Relaxed structures from a DFT study of an O vacancy near the interface of SiO2 on Si(001) under 1.5% biaxial tension

They can include metastable forms and reference structures, such as a clean host or a free molecule. Learned potentials proposed many of the starting structures, and made any amorphous part.

A periodic cell (H6O68Si133), relaxed in HSE06:
207
Lattice="11.0519 0 0 0 11.0519 0 0.5807 0.1501 29.684" pbc="T T T"
O 2.863 8.312 0.189
O 8.446 2.747 0.291
Si 1.705 7.21 0.629
Si 1.327 1.277 0.725
Si 4.475 4.186 0.659
Si 9.313 9.253 0.745
Si 3.987 9.444 0.654
Si 7.359 1.601 0.787
Si 7.601 7.505 0.793
Si 9.568 3.817 0.871
Si 2.888 5.51 1.864
Si 5.679 8.334 1.937
Si 2.867 0.012 1.99
Si 8.455 5.601 1.981
Si 0.105 8.328 1.97
Si 5.763 2.817 2.059
Si 8.431 11.014 2.08
Si 0.06 2.64 2.164
Si 4.294 1.404 3.313
Si 1.52 4.144 3.296
Si 4.305 6.877 3.258
Si 7.085 4.231 3.391
Si 9.871 6.892 3.363
Si 1.477 9.7 3.351
Si 6.958 9.716 3.383
Si 9.783 1.285 3.497
Si 2.905 8.277 4.616
Si 5.627 0.044 4.727
Si 2.904 2.782 4.659
Si 8.426 2.78 4.722
Si 0.178 5.512 4.7
Si 5.648 5.556 4.701
Si 8.412 8.295 4.654
Si 0.144 11.013 4.788
Si 1.527 1.4 6.04
Si 9.834 4.14 6.044
Si 4.273 4.162 6.029
Si 1.55 6.911 6.02
Si 7.041 6.934 6.033
Si 4.249 9.669 6.014
Si 7.026 1.417 6.058
Si 9.777 9.643 6.064
Si 0.145 2.763 7.398
Si 5.65 2.794 7.382
Si 2.908 5.541 7.392
Si 8.43 5.529 7.355
Si 5.65 8.316 7.372
Si 11.189 8.268 7.364
Si 2.887 11.055 7.368
Si 8.412 11.067 7.389
Si 4.266 1.401 8.693
Si 9.8 1.389 8.746
Si 1.526 4.145 8.732
Si 7.05 4.165 8.717
Si 4.288 6.933 8.742
Si 9.814 6.893 8.704
Si 1.498 9.673 8.705
Si 7.016 9.699 8.731
Si 8.417 8.279 10.017
Si 5.625 0.054 10.053
Si 2.917 2.766 10.067
Si 8.41 2.785 10.083
Si 5.687 5.544 10.068
Si 11.184 5.516 10.057
Si 2.882 8.323 10.07
Si 11.187 11.041 10.069
Si 1.543 1.367 11.399
Si 6.978 1.432 11.421
Si 4.312 4.155 11.406
Si 9.805 4.164 11.428
Si 1.518 6.891 11.39
Si 7.07 6.922 11.415
Si 9.776 9.641 11.369
Si 4.241 9.754 11.408
Si 11.215 2.75 12.691
Si 2.948 5.54 12.726
Si 11.134 8.226 12.705
Si 5.656 8.359 12.654
Si 8.341 11.017 12.651
Si 5.645 2.829 12.85
Si 8.439 5.547 12.813
Si 2.888 11.099 12.85
Si 9.747 1.341 13.888
Si 1.569 4.122 14.027
Si 4.333 7.007 14.014
Si 1.451 9.572 14.022
Si 6.98 9.684 14.068
Si 7.049 4.228 14.216
Si 9.82 6.911 14.195
Si 4.262 1.48 14.258
Si 11.025 10.932 15.215
Si 8.516 2.716 15.341
Si 11.306 5.463 15.41
Si 2.862 8.244 15.379
Si 8.362 8.341 15.449
Si 5.778 5.861 15.489
Si 5.67 11.075 15.489
Si 3.054 3.105 15.596
O 1.035 0.899 15.94
Si 10.268 3.704 16.576
Si 7.375 1.183 16.72
Si 4.091 4.881 16.706
Si 1.945 6.505 16.73
Si 4.094 9.75 16.682
Si 9.511 9.919 16.702
Si 0.816 2.055 17.048
Si 7.003 7.249 17.032
O 2.327 2.664 17.05
O 8.46 11.091 17.255
H 3.18 10.668 17.419
O 6.737 2.142 17.889
H 9.839 4.092 17.936
O 10.21 9.057 17.921
O 4.953 4.204 17.955
O 1.108 7.153 18.012
Si 5.487 8.665 18.167
O 11.375 1.29 18.382
Si 6.29 3.539 18.594
O 7.559 4.572 18.618
O 9.667 6.541 18.693
Si 10.794 7.73 18.675
Si 8.085 6.111 18.879
O 6.104 9.94 19.019
O 4.881 7.635 19.307
Si 11.111 1.227 19.967
O 5.872 3.17 20.097
O 11.193 8.238 20.162
O 9.517 1.152 20.311
O 4.841 0.765 20.544
O 7.852 6.355 20.484
Si 5.795 10.518 20.505
O 0.706 10.887 20.513
O 0.717 2.565 20.565
O 3.322 2.866 20.806
Si 4.694 7.773 20.917
Si 4.823 2.326 20.98
O 1.751 4.963 21.139
Si 11.102 9.534 21.128
O 7.209 10.973 21.12
O 3.176 7.315 21.244
O 5.039 9.317 21.309
Si 8.761 0.2 21.397
Si 1.879 3.339 21.37
O 9.531 9.83 21.408
O 5.678 6.81 21.754
Si 7.153 6.18 21.942
Si 2.444 6.115 22.05
O 7.073 4.623 22.411
O 5.355 2.536 22.494
O 0.797 9.217 22.517
O 8.884 0.92 22.826
O 1.638 2.91 22.902
O 3.586 5.316 22.869
O 1.403 6.745 23.107
O 7.905 7.011 23.116
Si 6.32 3.52 23.343
H 2.081 3.377 23.614
Si 0.713 8.095 23.672
O 10.236 7.767 24.008
O 7.34 2.57 24.165
Si 8.238 1.222 24.263
O 5.414 4.337 24.409
Si 4.037 5.171 24.4
Si 8.772 7.307 24.453
O 7.354 10.97 24.709
O 4.232 6.633 25.044
O 1.432 8.627 25.004
O 2.819 4.325 25.072
O 9.486 1.514 25.252
O 8.892 5.92 25.298
O 8.148 8.514 25.361
O 5.627 8.899 25.472
H 2.907 10.628 25.486
Si 7.05 9.681 25.662
O 0.827 2.75 25.894
Si 4.707 7.728 26.14
Si 2.24 9.483 26.116
Si 2.107 3.632 26.349
Si 10.382 2.276 26.356
O 9.587 3.661 26.714
Si 9.161 5.236 26.742
O 3.385 8.472 26.726
O 3.232 2.699 27.035
O 5.463 4.168 27.144
O 5.554 6.866 27.24
O 1.203 10.062 27.231
O 7.031 10.325 27.16
O 1.672 4.82 27.34
O 10.376 6.072 27.448
O 10.618 1.162 27.525
O 5.453 1.456 27.486
O 7.773 5.379 27.561
Si 4.684 2.86 27.726
Si 6.183 5.475 27.809
Si 6.255 0.235 28.213
Si 11.288 10.9 28.232
Si 0.622 5.579 28.297
O 10.174 9.889 28.859
O 1.442 6.778 29.013
H 7.897 7.4 29.046
O 5.21 10.351 29.028
O 7.331 0.951 29.179
O 4.498 3.189 29.302
H 2.486 2.358 29.44
O 11.107 4.505 29.351
O 5.908 5.401 29.411
O 1.058 0.331 29.533

A periodic cell (H12O137Si266), relaxed in HSE06:
415
Lattice="11.0519 11.0519 0 -11.0519 11.0519 0 0.5807 0.1501 29.684" pbc="T T T"
O -8.191 8.312 0.186
O 2.862 8.312 0.187
O -2.602 2.741 0.291
O -2.602 13.794 0.29
Si 1.704 7.21 0.628
Si 1.703 18.261 0.626
Si -1.742 9.249 0.739
Si -7.066 9.442 0.651
Si 3.988 9.442 0.651
Si -9.727 12.324 0.724
Si 1.326 12.324 0.719
Si -6.577 15.235 0.658
Si 4.473 15.234 0.657
Si -1.743 20.301 0.743
Si -3.454 7.499 0.789
Si -3.691 12.649 0.785
Si 7.361 12.648 0.784
Si -3.454 18.55 0.792
Si -1.482 3.813 0.871
Si -1.482 14.866 0.869
Si 2.888 5.509 1.864
Si -5.374 8.329 1.935
Si 5.678 8.329 1.937
Si 2.887 16.561 1.862
Si -2.601 5.596 1.98
Si 0.101 8.328 1.969
Si -8.185 11.061 1.988
Si 2.868 11.062 1.987
Si -2.599 16.647 1.981
Si 0.101 19.379 1.969
Si -2.618 11.009 2.078
Si 8.433 11.009 2.08
Si -5.289 13.861 2.057
Si 5.762 13.861 2.055
Si 0.067 2.641 2.164
Si 0.067 13.692 2.16
Si 1.522 4.143 3.295
Si -6.747 6.873 3.254
Si 4.305 6.874 3.256
Si -9.576 9.698 3.346
Si 1.476 9.7 3.345
Si -6.757 12.451 3.309
Si 4.295 12.452 3.309
Si 1.522 15.193 3.292
Si -3.972 4.225 3.387
Si -1.182 6.887 3.358
Si -4.093 9.713 3.378
Si 6.959 9.712 3.38
Si -3.97 15.277 3.387
Si -1.181 17.938 3.359
Si -1.263 12.335 3.489
Si 9.787 12.335 3.492
Si -8.147 8.273 4.614
Si 2.904 8.275 4.614
Si -2.627 2.776 4.718
Si 0.177 5.509 4.697
Si -5.406 5.552 4.698
Si -2.641 8.29 4.652
Si -5.424 11.091 4.724
Si 5.627 11.092 4.724
Si -8.147 13.828 4.657
Si -2.625 13.827 4.717
Si 2.904 13.829 4.657
Si -5.403 16.604 4.699
Si 0.179 16.559 4.697
Si -2.639 19.341 4.652
Si 0.145 11.01 4.784
Si 0.145 22.061 4.785
Si -1.219 4.136 6.039
Si -4.012 6.929 6.028
Si 1.549 6.908 6.014
Si -6.802 9.665 6.009
Si 4.249 9.666 6.009
Si -9.524 12.446 6.035
Si 1.527 12.448 6.036
Si -6.776 15.207 6.024
Si -1.217 15.186 6.039
Si 4.273 15.21 6.026
Si -4.01 17.98 6.029
Si 1.552 17.957 6.016
Si -1.274 9.639 6.059
Si -4.024 12.463 6.052
Si 7.026 12.464 6.053
Si -1.273 20.689 6.06
Si 0.146 2.758 7.394
Si -2.623 5.524 7.352
Si 2.909 5.536 7.384
Si -5.402 8.31 7.37
Si 0.136 8.264 7.362
Si 5.65 8.31 7.367
Si -8.164 11.049 7.366
Si -2.64 11.061 7.386
Si 2.887 11.051 7.367
Si 8.412 11.061 7.385
Si -5.398 13.839 7.379
Si 0.146 13.809 7.397
Si 5.651 13.841 7.379
Si -2.62 16.575 7.352
Si 2.909 16.588 7.393
Si 0.139 19.314 7.362
Si 1.529 4.142 8.721
Si -1.239 6.888 8.7
Si 4.287 6.925 8.732
Si -4.035 9.694 8.726
Si 1.497 9.668 8.701
Si 7.017 9.693 8.724
Si -6.783 12.445 8.688
Si -1.252 12.434 8.742
Si 4.267 12.449 8.69
Si 9.801 12.435 8.739
Si -3.998 15.209 8.713
Si 1.526 15.192 8.73
Si 7.05 15.211 8.713
Si -1.235 17.938 8.701
Si 4.289 17.979 8.74
Si 1.5 20.717 8.701
Si 0.136 5.511 10.049
Si -2.635 8.274 10.017
Si 8.418 8.271 10.013
Si 5.626 11.1 10.049
Si 2.881 8.312 10.062
Si 0.134 11.036 10.068
Si -5.425 11.099 10.053
Si -8.132 13.815 10.058
Si -2.64 13.829 10.084
Si 2.918 13.813 10.069
Si 8.411 13.831 10.079
Si -5.366 16.589 10.06
Si 0.134 16.562 10.059
Si 5.688 16.59 10.069
Si 2.883 19.368 10.073
Si 0.136 22.086 10.063
Si 4.315 4.148 11.398
Si -1.24 4.157 11.415
Si -3.982 6.917 11.413
Si 1.518 6.884 11.386
Si 7.067 6.915 11.404
Si -1.275 9.636 11.368
Si 9.776 9.635 11.363
Si -6.806 9.744 11.407
Si 4.242 9.74 11.392
Si -9.506 12.417 11.384
Si 1.542 12.414 11.397
Si -4.074 12.477 11.42
Si 6.981 12.476 11.415
Si -1.245 15.208 11.426
Si 4.311 15.203 11.408
Si 1.522 17.935 11.394
Si 5.655 8.352 12.649
Si 0.164 2.74 12.684
Si 2.948 5.529 12.72
Si 0.083 8.219 12.705
Si -5.4 8.345 12.667
Si -2.711 11.01 12.653
Si 8.344 11.01 12.651
Si 0.17 13.8 12.701
Si 2.951 16.585 12.742
Si 0.081 19.272 12.7
Si -2.599 5.542 12.797
Si -8.16 11.104 12.833
Si 2.885 11.076 12.831
Si 5.646 13.871 12.845
Si -2.623 16.588 12.8
Si -5.408 13.876 12.851
Si -1.306 12.389 13.886
Si 9.753 12.382 13.887
Si 1.571 4.109 14.02
Si 4.33 6.999 14.004
Si 1.454 9.565 14.02
Si 4.332 18.048 14.041
Si 1.458 20.637 13.993
Si -4.069 9.674 14.071
Si 6.981 9.677 14.064
Si 1.577 15.169 14.051
Si -1.227 6.901 14.192
Si 4.26 12.493 14.228
Si -4.004 15.275 14.216
Si 7.071 15.274 14.187
Si -1.246 17.948 14.171
Si -6.792 12.524 14.256
Si -0.024 10.932 15.212
Si 11.036 10.92 15.215
Si -2.535 13.757 15.345
Si 8.523 13.764 15.331
Si 0.265 5.454 15.405
Si 2.867 8.237 15.376
Si 8.358 8.323 15.442
Si 0.217 16.512 15.408
Si 2.857 19.339 15.369
Si -5.222 5.845 15.48
Si 5.769 5.858 15.486
Si -2.682 8.335 15.457
Si -5.378 11.069 15.489
Si 5.67 11.068 15.487
Si 3.049 3.096 15.597
Si 3.073 14.089 15.584
O 1.043 0.887 15.941
O 1.034 11.967 15.918
Si -0.775 3.695 16.566
Si -0.793 14.749 16.587
Si 4.083 4.879 16.703
Si 1.953 6.498 16.726
Si 4.089 9.75 16.68
Si -6.947 9.754 16.693
Si -1.534 9.919 16.705
Si 9.502 9.907 16.69
Si -3.679 12.228 16.719
Si 7.389 12.225 16.707
Si 4.256 15.768 16.687
Si 1.8 17.695 16.711
Si 0.818 2.045 17.049
Si -4.029 7.233 17.049
Si 6.983 7.252 17.029
Si 0.82 13.108 17.046
O 2.336 13.703 17.048
O 2.328 2.657 17.055
O 8.462 11.079 17.217
O 3.035 16.741 17.239
O -2.589 11.087 17.257
H -7.845 10.678 17.442
H 3.167 10.675 17.396
H -1.192 4.088 17.927
O -0.83 9.058 17.922
O -4.323 13.189 17.887
H -1.224 15.139 17.946
O 5.089 15.125 17.934
O 1.122 7.154 18.008
O 6.862 13.127 17.965
O -6.112 15.248 17.953
O 1.008 18.329 17.99
O -0.943 20.157 17.988
Si -5.552 8.655 18.171
Si 5.476 8.671 18.173
O 0.321 1.283 18.384
O 0.328 12.326 18.371
Si 6.41 14.526 18.642
Si -4.776 14.583 18.592
O -3.511 15.62 18.616
O -3.407 4.542 18.658
O -1.359 6.544 18.714
Si -0.237 7.736 18.679
O -1.428 17.608 18.711
Si -0.344 18.83 18.715
Si -2.933 6.1 18.902
Si -3.006 17.164 18.883
O -4.939 9.94 19.013
O 6.09 9.948 19.023
O -6.147 7.636 19.321
O 4.88 7.638 19.316
Si 0.048 1.228 19.968
Si 0.085 12.287 19.961
O -5.192 14.217 20.095
O 5.954 14.195 20.141
O 0.17 8.25 20.161
O 0.081 19.302 20.204
O -1.507 12.227 20.321
O 9.505 12.207 20.308
O -3.187 6.353 20.502
Si -5.241 10.522 20.499
Si 5.785 10.525 20.511
O -10.36 10.892 20.527
O 0.728 10.897 20.517
O -6.21 11.811 20.54
O 0.764 13.626 20.529
O -3.242 17.407 20.485
O 0.705 2.568 20.562
O 4.835 11.828 20.56
O -7.741 13.907 20.806
O 3.369 13.968 20.786
Si -6.342 7.778 20.927
Si 4.682 7.78 20.925
Si -6.238 13.371 20.979
Si 4.851 13.389 20.996
O 1.747 4.961 21.139
Si 0.066 9.544 21.127
O -3.826 10.997 21.099
O 7.199 10.974 21.126
O 1.759 16.032 21.136
O 3.163 7.317 21.243
Si 0.031 20.604 21.165
O -5.981 9.32 21.317
O 5.023 9.326 21.312
Si 1.913 14.409 21.348
O 3.187 18.387 21.255
Si 1.87 3.336 21.369
O -1.508 9.84 21.39
Si -2.275 11.265 21.39
Si 8.745 11.278 21.41
O 9.522 9.862 21.472
O -5.366 6.807 21.767
O 5.66 6.824 21.778
Si -3.891 6.181 21.957
Si -3.921 17.235 21.951
Si 2.451 17.182 22.049
Si 2.436 6.115 22.051
O -3.971 4.627 22.438
O -4 15.677 22.415
O 0.799 9.226 22.523
O -5.707 13.581 22.493
O 5.354 13.595 22.521
O 0.8 20.283 22.541
O -2.161 11.965 22.83
O 8.85 12.033 22.822
O 1.627 2.908 22.901
O 3.579 5.319 22.87
O 1.673 13.953 22.873
O 3.589 16.379 22.869
O 1.394 6.748 23.106
O -3.14 7.02 23.125
O 1.408 17.806 23.108
O -3.152 18.061 23.117
Si -4.745 14.565 23.343
Si 6.316 14.583 23.37
H 2.068 3.374 23.614
H 2.099 14.421 23.595
Si 0.715 8.101 23.676
Si 0.713 19.147 23.684
O -0.812 7.78 24.021
O -0.817 18.812 24.006
O -3.717 13.618 24.157
O 7.323 13.637 24.214
Si -2.817 12.271 24.261
Si 8.225 12.29 24.276
Si 4.029 5.169 24.401
O -5.653 15.377 24.412
O 5.407 15.409 24.424
Si 4.027 16.235 24.403
Si -2.275 7.313 24.462
Si -2.282 18.357 24.452
O -3.701 10.968 24.707
O 7.354 10.97 24.705
O 4.231 6.628 25.048
O 1.444 8.63 25.004
O 1.423 19.669 25.025
O 2.807 4.327 25.069
O 2.808 15.381 25.065
O 4.212 17.695 25.052
O -2.154 5.923 25.301
O -1.573 12.566 25.255
O 9.482 12.563 25.259
O -2.165 16.971 25.299
O -2.904 8.515 25.372
O 8.149 8.515 25.359
O -5.426 8.898 25.474
O 5.628 8.896 25.469
H -8.154 10.625 25.481
H 2.916 10.631 25.495
Si -4.004 9.681 25.664
Si 7.05 9.681 25.659
O 0.824 2.747 25.897
O 0.825 13.799 25.888
Si -6.349 7.732 26.146
Si 4.709 7.726 26.141
Si -8.815 9.484 26.124
Si 2.247 9.484 26.119
Si 2.102 3.631 26.349
Si 2.103 14.683 26.343
Si -0.674 2.276 26.361
Si -0.672 13.326 26.355
O -1.466 3.662 26.719
Si -1.891 5.237 26.745
O -7.665 8.483 26.739
O 3.389 8.471 26.73
O -1.464 14.712 26.715
Si -1.892 16.287 26.742
O -7.82 13.752 27.03
O 3.232 13.752 27.025
O -5.588 15.22 27.145
O 5.465 15.218 27.145
O -5.502 6.865 27.242
O 5.558 6.866 27.241
O 1.207 10.062 27.233
O -4.022 10.328 27.16
O 7.03 10.326 27.156
O 1.205 21.122 27.24
O 1.669 4.818 27.341
O 1.669 15.868 27.337
O -0.675 17.126 27.444
O -0.438 1.163 27.533
O -0.676 6.074 27.452
O -0.433 12.212 27.525
O -5.602 12.509 27.487
O 5.45 12.507 27.487
O -3.28 5.381 27.561
O -3.277 16.428 27.564
Si -6.371 13.914 27.725
Si 4.681 13.912 27.723
Si -4.868 16.526 27.811
Si 6.182 16.526 27.81
Si 0.233 10.896 28.232
Si 11.281 10.9 28.239
Si -4.799 11.288 28.212
Si 6.254 11.286 28.21
Si 0.621 5.579 28.299
Si 0.621 16.631 28.293
O -0.882 9.883 28.853
O 10.167 9.883 28.856
O 1.445 6.777 29.012
H -3.161 7.393 29.043
O 5.211 10.348 29.026
O -5.844 10.351 29.027
O 1.444 17.828 29.008
H -3.16 18.444 29.045
O -3.722 12.004 29.178
O 7.332 12.002 29.175
O -6.563 14.244 29.3
O 4.488 14.242 29.298
O 0.052 15.559 29.348
H 2.482 2.341 29.425
O 0.055 4.505 29.352
H 2.481 13.394 29.421
O 5.908 16.449 29.411
O -5.143 16.45 29.412
O -10.012 11.378 29.549
O 1.046 11.376 29.54
